Relaxed structures: R-3m RbLaO2(10-14) on P63/mmc WS2(0001)

3 cells of RbLaO2(10-14) on 10 of WS2(0001), with [3-2-1-1] along [5-4-10]; the film is strained by +3.0% and −2.9% in the plane and +0.4% along its normal. The learned potential PET-MAD placed the film on the substrate, for up to three pairs of terminations. DFT then relaxed up to 6 Å on each side of the interface, with the rest of the substrate held and the rest of the film rigid, and the same atoms of each slab alone.

The interface (21 La, 42 O, 21 Rb, 80 S and 40 W atoms), relaxed in r2SCAN+rVV10:
204
Lattice="-1.5837 8.2292 0 -9.5022 -5.4861 0 0 0 56" pbc="T T F"
S -9.501 -1.83 7.35
S -6.334 -1.83 7.35
S -7.917 0.913 7.35
S -4.75 0.913 7.35
S -1.583 0.913 7.35
S -9.501 3.656 7.35
S -6.334 3.656 7.35
S -3.166 3.656 7.35
S -4.75 6.4 7.35
S -1.583 6.399 7.35
W -9.503 -3.659 8.911
W -7.919 -0.916 8.911
W -4.752 -0.916 8.911
W -9.503 1.827 8.911
W -6.335 1.827 8.911
W -3.168 1.827 8.911
W -7.919 4.57 8.911
W -4.752 4.57 8.911
W -1.584 4.57 8.911
W -3.168 7.314 8.911
S -7.918 -4.572 10.474
S -9.502 -1.829 10.474
S -6.335 -1.829 10.474
S -3.167 -1.829 10.474
S -7.918 0.914 10.474
S -4.751 0.914 10.474
S -1.584 0.914 10.474
S -6.335 3.657 10.474
S -3.167 3.657 10.474
S -1.584 6.4 10.474
S -9.502 -3.657 13.526
S -6.335 -3.657 13.526
S -7.918 -0.914 13.526
S -4.751 -0.914 13.526
S -1.584 -0.914 13.526
S -9.502 1.829 13.526
S -6.335 1.829 13.526
S -3.167 1.829 13.526
S -4.751 4.572 13.526
S -1.584 4.572 13.526
W -7.918 -4.572 15.088
W -9.502 -1.829 15.088
W -6.335 -1.829 15.088
W -3.167 -1.829 15.088
W -7.918 0.914 15.088
W -4.751 0.914 15.088
W -1.584 0.914 15.088
W -6.335 3.657 15.088
W -3.167 3.657 15.088
W -1.584 6.401 15.088
S -9.502 -3.657 16.65
S -6.335 -3.657 16.65
S -7.918 -0.914 16.65
S -4.751 -0.914 16.65
S -1.584 -0.914 16.65
S -9.502 1.829 16.65
S -6.335 1.829 16.65
S -3.167 1.829 16.65
S -4.751 4.572 16.65
S -1.584 4.572 16.65
S -7.918 -4.572 19.736
S -9.502 -1.829 19.736
S -6.335 -1.829 19.736
S -3.167 -1.829 19.736
S -7.918 0.914 19.736
S -4.751 0.914 19.736
S -1.584 0.914 19.736
S -6.335 3.657 19.736
S -3.167 3.657 19.736
S -1.584 6.401 19.736
W -9.502 -3.657 21.298
W -6.335 -3.657 21.298
W -7.918 -0.914 21.298
W -4.751 -0.914 21.298
W -1.584 -0.914 21.298
W -9.502 1.829 21.298
W -6.335 1.829 21.298
W -3.167 1.829 21.298
W -4.751 4.572 21.298
W -1.584 4.572 21.298
S -7.918 -4.572 22.86
S -9.502 -1.829 22.86
S -6.335 -1.829 22.86
S -3.167 -1.829 22.86
S -7.918 0.914 22.86
S -4.751 0.914 22.86
S -1.584 0.914 22.86
S -6.335 3.657 22.86
S -3.167 3.657 22.86
S -1.584 6.401 22.86
S -9.502 -3.654 25.949
S -3.169 7.312 25.945
S -6.334 -3.655 25.959
S -7.917 -0.91 25.957
S -4.752 -0.914 25.953
S -9.501 1.827 25.954
S -6.34 1.83 25.962
S -3.175 1.829 25.95
S -4.754 4.57 25.956
S -1.583 4.573 25.952
W -7.922 -4.572 27.515
W -9.502 -1.825 27.517
W -6.334 -1.824 27.522
W -3.165 -1.827 27.516
W -7.923 0.913 27.525
W -4.754 0.911 27.519
W -1.587 0.911 27.505
W -6.336 3.659 27.523
W -3.166 3.657 27.515
W -1.588 6.402 27.515
S -9.516 -3.663 29.071
S -6.345 -3.653 29.084
S -7.918 -0.917 29.092
S -4.749 -0.918 29.087
S -1.587 -0.907 29.083
S -9.509 1.832 29.087
S -6.334 1.828 29.09
S -3.165 1.819 29.079
S -4.741 4.577 29.082
S -1.579 4.578 29.079
Rb -8.37 -2.924 32.128
Rb -2.63 3.448 32.099
Rb -6.301 4.361 32.113
O -5.848 -1.179 32.182
O -9.532 -0.252 32.161
O -3.728 6.128 32.175
La -3.632 -0.254 32.275
La -7.328 0.671 32.264
La -1.524 7.068 32.261
O -1.377 0.841 32.494
O -5.06 1.757 32.5
O -8.755 2.684 32.501
O -3.572 -0.055 34.589
O -7.271 0.861 34.582
O -1.463 7.263 34.579
Rb -6.081 -1.744 34.927
Rb -9.781 -0.832 34.912
La -1.317 1.031 34.868
La -5.014 1.94 34.873
La -8.71 2.854 34.871
Rb -3.966 5.568 34.923
O -8.583 -3.44 35.15
O -2.777 2.958 35.15
O -6.471 3.872 35.15
O -1.287 1.146 37.339
O -4.983 2.061 37.339
O -8.678 2.975 37.339
La -8.531 -3.294 37.595
Rb -3.777 -0.551 37.595
Rb -7.472 0.363 37.595
La -2.724 3.107 37.595
La -6.419 4.021 37.595
Rb -1.665 6.764 37.595
O -6.272 -2.246 37.851
O -9.967 -1.332 37.851
O -4.16 5.068 37.851
O -8.459 -3.124 40.036
O -2.652 3.276 40.036
O -6.347 4.191 40.036
La -6.2 -2.078 40.292
La -9.896 -1.164 40.292
Rb -1.446 0.664 40.292
Rb -5.142 1.579 40.292
Rb -8.837 2.493 40.292
La -4.088 5.237 40.292
O -3.941 -1.031 40.548
O -7.637 -0.117 40.548
O -1.83 6.284 40.548
O -6.128 -1.909 42.733
O -9.824 -0.995 42.733
O -4.017 5.406 42.733
Rb -8.618 -3.606 42.99
La -3.87 -0.863 42.989
La -7.565 0.052 42.989
Rb -2.811 2.794 42.99
Rb -6.507 3.708 42.99
La -1.758 6.452 42.989
O -1.611 0.184 43.245
O -5.306 1.099 43.245
O -9.001 2.013 43.245
O -3.824 -0.738 45.423
O -7.519 0.177 45.423
O -1.712 6.577 45.423
Rb -6.314 -2.403 45.661
Rb -10.01 -1.488 45.661
La -1.584 0.274 45.724
La -5.279 1.188 45.724
La -8.975 2.103 45.724
Rb -4.203 4.912 45.661
O -8.839 -4.126 45.974
O -3.032 2.274 45.974
O -6.727 3.188 45.974
O -1.532 0.463 48.087
O -5.228 1.378 48.087
O -8.923 2.292 48.087
La -8.766 -3.883 48.279
La -2.959 2.518 48.279
La -6.654 3.432 48.279
O -6.569 -2.971 48.405
O -0.762 3.429 48.405
O -4.457 4.344 48.405
Rb -3.966 -1.21 48.628
Rb -7.662 -0.295 48.628
Rb -1.855 6.105 48.628

The strained slab of R-3m RbLaO2(10-14) alone (21 La, 42 O and 21 Rb atoms), relaxed in r2SCAN+rVV10:
84
Lattice="-1.5837 8.2292 0 -9.5022 -5.4861 0 0 0 30.24" pbc="T T F"
Rb -8.443 -3.023 6.849
Rb -2.637 3.376 6.847
Rb -6.332 4.291 6.85
O -5.853 -1.26 7.005
O -9.548 -0.346 7.005
O -3.741 6.055 7.005
La -3.651 -0.342 7.135
La -7.347 0.572 7.135
La -1.54 6.973 7.134
O -1.388 0.775 7.31
O -5.083 1.689 7.31
O -8.778 2.603 7.31
O -3.586 -0.113 9.431
O -7.281 0.801 9.431
O -1.474 7.202 9.431
La -1.329 0.977 9.696
La -5.024 1.891 9.696
La -8.719 2.806 9.696
Rb -6.095 -1.814 9.762
Rb -9.791 -0.9 9.762
Rb -3.983 5.501 9.762
O -8.596 -3.503 9.969
O -2.789 2.898 9.97
O -6.484 3.812 9.97
O -1.302 1.081 12.167
O -4.997 1.995 12.167
O -8.692 2.91 12.167
La -8.545 -3.359 12.423
Rb -3.791 -0.616 12.424
Rb -7.487 0.298 12.424
La -2.738 3.041 12.423
La -6.433 3.956 12.423
Rb -1.68 6.698 12.424
O -6.286 -2.312 12.679
O -9.981 -1.398 12.679
O -4.174 5.003 12.679
O -8.473 -3.19 14.864
O -2.666 3.211 14.864
O -6.362 4.125 14.864
La -6.214 -2.144 15.12
La -9.91 -1.229 15.12
Rb -1.461 0.599 15.121
Rb -5.156 1.513 15.121
Rb -8.851 2.428 15.121
La -4.103 5.171 15.12
O -3.956 -1.096 15.376
O -7.651 -0.182 15.376
O -1.844 6.218 15.376
O -6.143 -1.974 17.562
O -9.838 -1.06 17.562
O -4.031 5.341 17.562
Rb -8.633 -3.672 17.818
La -3.884 -0.928 17.817
La -7.579 -0.014 17.817
Rb -2.826 2.729 17.818
Rb -6.521 3.643 17.818
La -1.772 6.387 17.817
O -1.625 0.119 18.073
O -5.32 1.033 18.073
O -9.016 1.948 18.073
O -3.838 -0.803 20.251
O -7.534 0.111 20.251
O -1.727 6.512 20.251
Rb -6.329 -2.468 20.489
Rb -10.024 -1.554 20.489
Rb -4.217 4.847 20.489
La -1.598 0.209 20.552
La -5.293 1.123 20.552
La -8.989 2.037 20.552
O -8.853 -4.192 20.802
O -3.046 2.209 20.802
O -6.742 3.123 20.802
O -1.547 0.398 22.916
O -5.242 1.312 22.916
O -8.938 2.227 22.916
La -8.78 -3.948 23.107
La -2.973 2.452 23.107
La -6.668 3.367 23.107
O -6.583 -3.037 23.233
O -0.776 3.364 23.233
O -4.472 4.278 23.233
Rb -3.98 -1.275 23.456
Rb -7.676 -0.361 23.456
Rb -1.869 6.04 23.456
